Relaxed structures from a DFT study of an O vacancy near the interface of GeO2 on Ge(001)

They can include metastable forms and reference structures, such as a clean host or a free molecule. Learned potentials proposed many of the starting structures, and made any amorphous part.

A reaction's end (FGe124H7O62), relaxed in r2SCAN:
194
Lattice="11.3532 0 0 0 11.3532 0 0.4811 -0.3806 28.5721" pbc="T T T"
O 4.974 4.829 0.11
H 4.32 9.291 0.079
O 5.861 0.418 0.547
O 3.135 2.811 0.833
O 8.556 8.253 0.79
H 11.115 5.416 1.012
Ge 7.204 1.329 1.293
Ge 2.031 7.433 1.316
Ge 9.747 9.481 1.324
Ge 1.941 1.648 1.481
Ge 4.258 4.019 1.515
Ge 10.149 4.357 1.541
Ge 3.843 9.18 1.508
Ge 7.407 7.126 1.604
Ge 0.174 8.387 2.662
Ge 3.023 11.175 2.738
Ge 8.594 11.188 2.672
Ge 0.15 2.756 2.779
Ge 5.89 2.753 2.808
Ge 2.932 5.622 2.767
Ge 5.715 8.352 2.862
Ge 8.687 5.603 2.999
Ge 10.052 1.259 4.112
Ge 4.469 1.247 4.174
Ge 1.529 4.196 4.214
Ge 1.495 9.863 4.167
Ge 7.168 9.852 4.184
Ge 7.232 4.147 4.295
Ge 4.384 6.9 4.289
Ge 10.174 7.037 4.259
Ge 2.998 2.716 5.55
Ge 8.678 2.686 5.608
Ge 2.939 8.409 5.594
Ge 8.654 8.448 5.584
Ge 11.443 11.243 5.608
Ge 5.797 5.52 5.71
Ge 0.162 5.581 5.692
Ge 5.831 11.244 5.675
Ge 1.547 1.319 6.985
Ge 10.07 4.13 7.043
Ge 7.25 7.001 7.017
Ge 4.375 9.81 7.034
Ge 7.26 1.303 7.073
Ge 4.377 4.091 7.08
Ge 1.576 6.996 7.086
Ge 10.044 9.835 7.063
Ge 2.951 -0.105 8.419
Ge 0.15 2.72 8.447
Ge 8.646 5.57 8.436
Ge 5.814 8.391 8.444
Ge 8.652 -0.109 8.507
Ge 5.822 2.7 8.487
Ge 2.984 5.552 8.491
Ge 11.476 8.403 8.472
Ge 4.364 1.285 9.872
Ge 10.098 1.312 9.899
Ge 1.55 4.126 9.894
Ge 7.235 4.166 9.869
Ge 4.418 6.977 9.898
Ge 10.055 6.968 9.886
Ge 1.563 9.826 9.866
Ge 7.216 9.801 9.89
Ge 11.518 -0.128 11.303
Ge 2.971 2.708 11.318
Ge 8.677 2.774 11.274
Ge 5.813 5.544 11.32
Ge 11.489 5.555 11.296
Ge 2.991 8.421 11.293
Ge 8.64 8.389 11.315
Ge 5.745 11.19 11.277
Ge 7.169 1.334 12.557
Ge 4.362 4.151 12.75
Ge 1.566 6.994 12.684
Ge 7.21 6.972 12.739
Ge 10.103 9.805 12.713
Ge 1.59 1.249 12.755
Ge 10.101 4.153 12.752
Ge 4.36 9.815 12.804
Ge 8.594 -0.048 13.923
Ge 5.774 2.646 14.072
Ge 11.544 2.684 14.134
Ge 8.676 5.601 14.139
Ge 2.944 5.61 14.161
Ge 5.766 8.355 14.194
Ge 11.56 8.384 14.163
Ge 2.951 -0.142 14.303
Ge 10.026 1.237 15.414
Ge 7.206 4.09 15.375
Ge 7.287 9.856 15.371
Ge 1.591 4.122 15.57
Ge 10.139 6.982 15.591
Ge 4.459 1.259 15.671
Ge 4.306 6.993 15.71
Ge 1.557 9.74 15.789
Ge 8.829 2.898 16.742
Ge 9.128 8.944 16.664
Ge 5.735 5.355 16.787
Ge 10.89 10.775 16.77
Ge 5.976 -0.203 16.922
Ge 11.273 5.272 16.93
Ge 3.337 3.057 16.981
O 9.904 4.196 17.237
Ge 2.965 8.369 17.413
O 4.616 4.161 17.507
H 6.87 0.663 17.809
H 6.599 5.936 17.889
O 8.304 8.709 18.243
O 10.921 0.286 18.348
O 8.254 2.341 18.337
H 0.42 5.586 18.323
Ge 4.648 9.88 18.531
O 2.586 2.7 18.552
O 1.987 7.377 18.609
O 3.838 -0.054 19.259
F 5.346 6.879 19.451
O 10.535 7.523 19.52
O 1.08 9.694 19.632
Ge 0.867 7.974 19.837
Ge 9.105 8.539 19.781
Ge 8.396 3.187 19.851
O 7.083 4.382 19.854
Ge 11.159 10.868 19.889
O 10.005 3.829 20.038
O 5.596 9.368 19.956
Ge 2.87 3.228 20.192
O 4.142 4.437 20.353
O 9.695 10.057 20.437
Ge 6.124 7.854 20.695
O 1.429 4.03 20.756
O 7.881 7.85 20.807
Ge 4.061 0.377 20.93
O 0.413 0.694 20.993
Ge 5.754 4.599 20.983
O 8.149 2.039 21.147
O 3.148 1.832 21.204
O 5.741 0.683 21.337
Ge 11.15 3.901 21.357
O 1.212 7.581 21.509
O 6.003 6.205 21.718
O 3.517 10.389 21.921
Ge 6.703 1.911 22.115
O 10.83 5.403 22.151
O 5.956 3.478 22.3
O 5.617 8.4 22.432
O 10.827 2.706 22.58
Ge 11.412 1.068 22.664
Ge 11.714 6.74 22.807
O 10.233 -0.064 23.229
Ge 4.414 9.566 23.16
Ge 6.074 6.854 23.544
O 10.361 7.563 23.596
O 1.455 0.992 23.712
O 7.149 1.47 23.726
O 7.717 6.199 23.747
O 3.522 2.93 23.785
O 4.522 6.041 23.933
O 1.618 6.321 23.957
O 3.236 8.63 24.015
H 3.909 3.734 24.156
O 5.136 10.776 24.166
Ge 6.678 0.073 24.642
Ge 9.211 6.669 24.608
Ge 3.141 6.964 24.557
O 8.019 10.311 24.576
Ge 2.17 2.281 24.661
Ge 9.624 -0.331 24.857
O 0.991 3.541 24.889
O 6.02 8.065 24.877
O 10.1 5.264 25.149
O 10.517 9.712 25.56
H 9.593 0.932 25.696
Ge 11.276 4.314 26.017
O 8.666 7.605 25.992
O 2.782 1.559 26.127
O 6.478 0.648 26.28
O 3.083 6.829 26.298
Ge 6.97 7.914 26.331
O 1.697 10.185 26.502
O 10.402 3.017 26.824
Ge 11.527 9.436 26.93
O 11.787 7.718 27.021
Ge 2.63 0.156 27.13
O 6.299 6.512 27.129
O 0.942 5.091 27.221
O 6.736 9.343 27.304
Ge 1.759 6.642 27.467
O 4.186 10.796 27.472
Ge 5.926 10.891 27.506
O 8.093 4.339 27.642
Ge 9.335 3.224 28.217
Ge 6.901 5.422 28.369
O 10.773 9.948 28.429
O 8.587 1.645 28.503
O 1.745 0.606 28.567

A reaction's end (FGe124H7O62), relaxed in HSE06:
194
Lattice="11.3532 0 0 0 11.3532 0 0.4811 -0.3806 28.5721" pbc="T T T"
O 5.025 4.85 0.146
H 4.361 9.298 0.08
O 5.816 0.548 0.585
O 8.589 8.249 0.825
O 3.176 2.843 0.857
H 11.171 5.435 1.028
Ge 7.215 1.363 1.329
Ge 2.04 7.436 1.291
Ge 9.775 9.487 1.332
Ge 1.98 1.666 1.449
Ge 4.295 4.04 1.536
Ge 10.203 4.369 1.543
Ge 3.872 9.176 1.507
Ge 7.466 7.125 1.675
Ge 0.21 8.405 2.666
Ge 3.061 11.19 2.716
Ge 8.62 11.202 2.67
Ge 0.199 2.761 2.774
Ge 5.928 2.792 2.846
Ge 2.96 5.648 2.764
Ge 5.749 8.365 2.877
Ge 8.759 5.604 3.037
Ge 10.091 1.272 4.104
Ge 4.502 1.263 4.171
Ge 1.573 4.209 4.208
Ge 1.539 9.886 4.16
Ge 7.206 9.87 4.187
Ge 7.28 4.174 4.329
Ge 4.414 6.918 4.295
Ge 10.237 7.055 4.277
Ge 3.045 2.74 5.546
Ge 8.734 2.7 5.615
Ge 2.982 8.437 5.593
Ge 8.701 8.47 5.579
Ge 0.134 11.265 5.605
Ge 0.226 5.597 5.697
Ge 5.838 5.556 5.728
Ge 5.875 11.269 5.671
Ge 1.596 1.346 6.978
Ge 10.135 4.146 7.042
Ge 7.303 7.041 7.023
Ge 4.426 9.834 7.028
Ge 7.311 1.322 7.071
Ge 4.42 4.113 7.083
Ge 1.631 7.019 7.088
Ge 10.089 9.856 7.059
Ge 3.008 -0.074 8.405
Ge 8.709 5.596 8.416
Ge 8.705 -0.085 8.507
Ge 0.217 2.747 8.456
Ge 5.877 2.726 8.479
Ge 3.036 5.581 8.497
Ge 0.171 8.425 8.463
Ge 5.872 8.438 8.451
Ge 7.305 4.194 9.841
Ge 1.621 9.853 9.836
Ge 4.42 1.315 9.863
Ge 10.161 1.332 9.891
Ge 1.612 4.156 9.917
Ge 4.484 7.006 9.886
Ge 10.111 6.985 9.878
Ge 7.263 9.856 9.913
Ge 8.747 2.811 11.248
Ge 0.236 -0.109 11.284
Ge 5.802 -0.083 11.311
Ge 3.06 2.741 11.327
Ge 5.891 5.568 11.289
Ge 11.537 5.584 11.315
Ge 8.687 8.402 11.294
Ge 3.058 8.464 11.259
Ge 7.24 1.443 12.588
Ge 1.655 1.283 12.731
Ge 4.494 4.173 12.748
Ge 1.663 7.026 12.653
Ge 7.256 6.993 12.728
Ge 10.168 9.803 12.663
Ge 10.137 4.165 12.766
Ge 4.403 9.859 12.788
Ge 8.66 -0.034 13.838
Ge 0.257 2.702 14.117
Ge 3.072 5.635 14.101
Ge 0.269 8.388 14.112
Ge 5.931 2.79 14.199
Ge 8.696 5.621 14.156
Ge 5.799 8.381 14.157
Ge 3.024 -0.075 14.291
Ge 10.057 1.242 15.338
Ge 7.349 9.88 15.269
Ge 1.721 4.158 15.474
Ge 10.223 6.942 15.533
Ge 4.583 1.312 15.656
Ge 7.3 4.281 15.68
Ge 4.353 7.034 15.697
Ge 1.55 9.81 15.702
Ge 9.194 8.922 16.504
Ge 10.87 10.767 16.7
Ge 9.002 2.889 16.768
Ge 3.416 3.095 16.92
Ge 11.413 5.239 16.86
Ge 6.057 11.125 16.875
O 10.445 3.793 17.192
Ge 5.734 5.582 17.154
Ge 2.912 8.428 17.238
O 4.511 4.338 17.585
H 6.944 0.575 17.824
O 8.384 8.71 18.072
H 0.565 5.652 18.223
O 10.731 0.112 18.334
O 8.479 2.165 18.312
O 2.579 2.434 18.332
F 8.826 5.636 18.326
Ge 4.698 9.694 18.3
O 2.051 7.489 18.549
H 9.241 5.177 19.059
O 4.01 11.014 19.251
Ge 6.319 6.978 19.397
O 10.659 7.468 19.368
O 5.524 8.555 19.367
O 6.625 3.804 19.529
Ge 9.113 8.293 19.598
O 1.013 9.747 19.734
Ge 8.143 2.96 19.803
Ge 0.928 8.012 19.795
Ge 10.939 10.744 19.896
Ge 2.52 2.859 20.013
O 9.501 4.04 20.168
O 0.983 3.615 20.315
O 7.853 7.318 20.277
O 3.73 4.046 20.386
O 9.572 9.774 20.431
Ge 5.4 4.349 20.693
O 5.535 6.072 20.721
Ge 3.925 0.176 20.893
O 11.309 0.692 20.954
O 2.729 1.433 20.986
O 7.976 1.887 21.153
Ge 10.902 3.872 21.249
O 5.507 0.754 21.343
O 1.25 7.569 21.453
O 3.503 10.18 21.892
O 10.928 5.411 22
Ge 6.516 1.92 22.127
O 5.872 3.546 22.174
O 10.608 2.748 22.532
Ge 11.138 1.089 22.635
O 5.668 8.376 22.577
Ge 0.429 6.712 22.744
Ge 4.418 9.461 23.18
O 9.974 0.01 23.289
O 1.201 0.989 23.649
O 3.34 2.803 23.561
O 10.437 7.509 23.575
O 6.939 1.518 23.747
O 7.695 6.402 23.693
O 1.702 6.237 23.844
Ge 6.105 7.149 23.764
H 3.861 3.517 23.939
O 4.662 6.119 23.947
O 3.227 8.596 24.113
O 5.026 10.791 24.134
Ge 3.175 6.906 24.533
Ge 2.049 2.21 24.563
Ge 9.227 6.706 24.585
Ge 6.532 0.097 24.662
O 7.895 10.362 24.675
Ge 9.496 -0.289 24.945
O 0.959 3.526 24.884
O 10.033 5.241 25.099
O 6.017 8.193 25.172
O 10.48 9.783 25.579
H 9.486 0.954 25.81
O 2.769 1.487 25.975
Ge 11.221 4.305 25.98
O 8.72 7.629 25.993
O 6.37 0.679 26.299
O 3.061 6.669 26.259
Ge 7.088 8.011 26.518
O 1.693 10.197 26.505
O 10.366 3.014 26.802
O 0.472 7.738 26.938
Ge 11.528 9.447 26.905
Ge 2.646 0.165 27.086
O 0.836 5.11 27.198
O 6.417 6.614 27.302
Ge 1.735 6.615 27.425
O 6.883 9.457 27.473
O 4.183 10.797 27.498
Ge 5.923 10.937 27.568
O 8.13 4.357 27.695
Ge 9.365 3.228 28.233
O 10.821 9.918 28.433
O 1.788 0.703 28.506
Ge 6.963 5.424 28.46
O 8.617 1.664 28.553

A reaction's end (FGe124H7O62), relaxed in HSE06:
194
Lattice="11.3532 0 0 0 11.3532 0 0.4811 -0.3806 28.5721" pbc="T T T"
O 4.966 4.876 0.116
H 4.308 9.283 0.068
O 5.96 0.328 0.514
O 3.126 2.844 0.842
O 8.55 8.287 0.796
H 11.115 5.447 1.01
Ge 7.218 1.314 1.284
Ge 2.036 7.433 1.31
Ge 9.754 9.497 1.313
Ge 1.927 1.68 1.455
Ge 4.259 4.043 1.503
Ge 10.146 4.386 1.532
Ge 3.832 9.193 1.501
Ge 7.393 7.149 1.561
Ge 0.172 8.393 2.643
Ge 3.003 11.197 2.71
Ge 8.611 11.204 2.672
Ge 0.145 2.783 2.765
Ge 5.885 2.753 2.776
Ge 2.937 5.64 2.765
Ge 5.712 8.37 2.843
Ge 8.665 5.629 2.973
Ge 4.452 1.267 4.147
Ge 10.055 1.286 4.102
Ge 1.484 9.882 4.143
Ge 1.523 4.22 4.2
Ge 10.158 7.057 4.236
Ge 7.163 9.872 4.163
Ge 7.219 4.161 4.264
Ge 4.383 6.927 4.276
Ge 2.991 2.74 5.528
Ge 8.671 2.712 5.585
Ge 2.932 8.437 5.57
Ge 8.645 8.473 5.562
Ge 5.82 11.269 5.646
Ge 11.44 11.266 5.591
Ge 5.791 5.54 5.687
Ge 0.15 5.608 5.668
Ge 1.54 1.347 6.963
Ge 7.247 1.333 7.043
Ge 10.059 4.159 7.019
Ge 7.239 7.029 6.991
Ge 4.365 9.841 7.008
Ge 10.031 9.865 7.039
Ge 4.364 4.12 7.056
Ge 1.563 7.028 7.058
Ge 2.942 -0.073 8.394
Ge 11.493 2.751 8.421
Ge 8.634 5.602 8.408
Ge 5.805 8.426 8.416
Ge 11.463 8.435 8.444
Ge 8.639 -0.076 8.479
Ge 5.811 2.733 8.457
Ge 2.97 5.585 8.462
Ge 4.352 1.324 9.841
Ge 7.221 4.202 9.838
Ge 1.549 9.861 9.835
Ge 10.082 1.348 9.87
Ge 1.536 4.162 9.868
Ge 4.402 7.017 9.864
Ge 10.036 7.005 9.855
Ge 7.201 9.842 9.867
Ge 8.663 2.814 11.243
Ge 5.732 -0.112 11.251
Ge 11.503 -0.092 11.269
Ge 2.962 2.747 11.29
Ge 5.799 5.585 11.281
Ge 11.464 5.592 11.261
Ge 8.628 8.428 11.288
Ge 2.978 8.459 11.26
Ge 7.155 1.389 12.536
Ge 1.538 7.034 12.639
Ge 1.573 1.289 12.717
Ge 4.352 4.201 12.715
Ge 10.081 4.193 12.724
Ge 7.19 7.011 12.705
Ge 10.09 9.846 12.684
Ge 4.341 9.867 12.764
Ge 8.579 -0.007 13.889
Ge 5.768 2.718 14.056
Ge 11.53 2.724 14.095
Ge 2.904 5.642 14.11
Ge 8.66 5.65 14.111
Ge 5.747 8.411 14.143
Ge 11.549 8.428 14.13
Ge 2.932 -0.093 14.265
Ge 7.271 9.899 15.331
Ge 10.016 1.28 15.372
Ge 7.228 4.138 15.393
Ge 1.567 4.156 15.541
Ge 4.436 1.324 15.619
Ge 10.123 7.029 15.553
Ge 4.218 7.097 15.625
Ge 1.53 9.798 15.754
Ge 9.116 8.989 16.622
Ge 8.855 2.927 16.74
Ge 5.614 5.413 16.653
Ge 10.862 10.817 16.74
Ge 5.957 -0.13 16.851
Ge 11.259 5.322 16.892
Ge 3.297 3.083 16.963
O 9.927 4.219 17.224
O 4.543 4.253 17.432
Ge 2.929 8.446 17.382
H 6.849 0.735 17.742
F 6.457 6.24 17.946
O 8.334 8.788 18.203
O 10.878 0.275 18.336
O 8.313 2.305 18.304
H 0.437 5.661 18.267
Ge 4.657 9.943 18.45
O 2.631 2.696 18.551
O 1.983 7.437 18.578
O 3.819 -0.058 19.239
O 10.518 7.542 19.49
O 1.04 9.708 19.615
Ge 8.451 3.093 19.849
H 5.163 6.941 19.77
Ge 0.842 7.992 19.811
Ge 9.072 8.537 19.753
O 5.691 9.411 19.776
O 7.108 4.223 19.898
Ge 11.114 10.867 19.88
O 10.049 3.748 20.036
Ge 2.924 3.184 20.201
O 4.234 4.346 20.366
O 9.674 10.037 20.437
Ge 6.061 7.86 20.558
O 7.819 7.836 20.724
O 1.477 3.974 20.754
Ge 4.096 0.32 20.911
O 0.37 0.684 20.985
O 8.226 1.894 21.098
Ge 5.828 4.444 21.071
O 3.2 1.78 21.191
O 5.786 0.58 21.279
Ge 11.195 3.866 21.343
O 1.198 7.577 21.468
O 6.104 6.018 21.773
O 3.571 10.318 21.881
Ge 6.797 1.743 22.078
O 10.879 5.382 22.097
O 6.012 3.271 22.328
O 5.588 8.28 22.313
O 10.869 2.698 22.584
Ge 11.412 1.051 22.662
Ge 0.388 6.717 22.776
Ge 4.468 9.465 23.101
O 10.245 -0.072 23.25
Ge 6.12 6.72 23.471
O 10.389 7.508 23.582
O 1.468 0.976 23.683
O 7.275 1.289 23.669
O 3.519 2.939 23.768
O 7.767 6.1 23.785
O 4.552 5.971 23.949
O 1.661 6.29 23.894
O 3.292 8.569 23.993
H 3.899 3.739 24.147
O 5.22 10.672 24.084
Ge 3.176 6.908 24.529
Ge 6.735 -0.044 24.626
Ge 2.194 2.247 24.638
Ge 9.246 6.62 24.601
O 8.086 10.214 24.646
O 6.089 8.001 24.742
O 1.017 3.485 24.931
Ge 9.673 10.968 24.877
O 10.166 5.254 25.173
O 10.633 9.692 25.543
H 9.624 0.865 25.734
Ge 11.31 4.279 26.037
O 8.685 7.58 25.962
O 2.834 1.488 26.064
O 6.473 0.58 26.233
Ge 6.979 7.874 26.233
O 3.076 6.795 26.269
O 1.77 10.123 26.583
O 10.409 3.01 26.842
O 6.317 6.475 27.039
Ge 11.576 9.406 26.951
Ge 2.654 0.152 27.137
O 0.462 7.696 27.089
O 0.974 5.062 27.233
O 6.65 9.275 27.213
Ge 1.79 6.609 27.465
Ge 5.942 10.853 27.486
O 4.208 10.859 27.565
O 8.081 4.317 27.658
Ge 9.337 3.224 28.219
Ge 6.895 5.435 28.32
O 10.79 9.945 28.418
O 1.742 0.675 28.527
O 8.608 1.649 28.522
